Relaxed crystal structures

SmIr3B2 (P6/mmm), relaxed in r2SCAN:
{"group": "P6/mmm", "cell": {"a": 5.481, "c": 3.128}, "sites": [["Sm", "1a", 0, 0, 0], ["Ir", "3g", 0.5, 0, 0.5], ["B", "2c", "1/3", "2/3", 0]]}

YTc3B2 (P6/mmm), relaxed in r2SCAN:
{"group": "P6/mmm", "cell": {"a": 5.524, "c": 3.127}, "sites": [["Y", "1a", 0, 0, 0], ["Tc", "3g", 0.5, 0, 0.5], ["B", "2c", "1/3", "2/3", 0]]}

SmRh3B2 (P6/mmm), relaxed in r2SCAN:
{"group": "P6/mmm", "cell": {"a": 5.424, "c": 3.13}, "sites": [["Sm", "1a", 0, 0, 0], ["Rh", "3g", 0.5, 0, 0.5], ["B", "2c", "1/3", "2/3", 0]]}

NaRh3B2 (P6/mmm), relaxed in r2SCAN:
{"group": "P6/mmm", "cell": {"a": 5.584, "c": 2.831}, "sites": [["Na", "1a", 0, 0, 0], ["Rh", "3g", 0.5, 0, 0.5], ["B", "2c", "1/3", "2/3", 0]]}

CaRu3B2 (P6/mmm), relaxed in PBEsol:
{"group": "P6/mmm", "cell": {"a": 5.533, "c": 2.918}, "sites": [["Ca", "1a", 0, 0, 0], ["Ru", "3g", 0.5, 0, 0.5], ["B", "2c", "1/3", "2/3", 0]]}

YOs3B2 (P6/mmm), relaxed in PBEsol:
{"group": "P6/mmm", "cell": {"a": 5.504, "c": 3.005}, "sites": [["Y", "1a", 0, 0, 0], ["Os", "3g", 0.5, 0, 0.5], ["B", "2c", "1/3", "2/3", 0]]}

SmOs3B2 (P6/mmm), relaxed in r2SCAN:
{"group": "P6/mmm", "cell": {"a": 5.556, "c": 3.032}, "sites": [["Sm", "1a", 0, 0, 0], ["Os", "3g", 0.5, 0, 0.5], ["B", "2c", "1/3", "2/3", 0]]}

PaCo3B2 (P6/mmm), relaxed in PBEsol:
{"group": "P6/mmm", "cell": {"a": 4.932, "c": 3.023}, "sites": [["Pa", "1a", 0, 0, 0], ["Co", "3g", 0.5, 0, 0.5], ["B", "2c", "1/3", "2/3", 0]]}
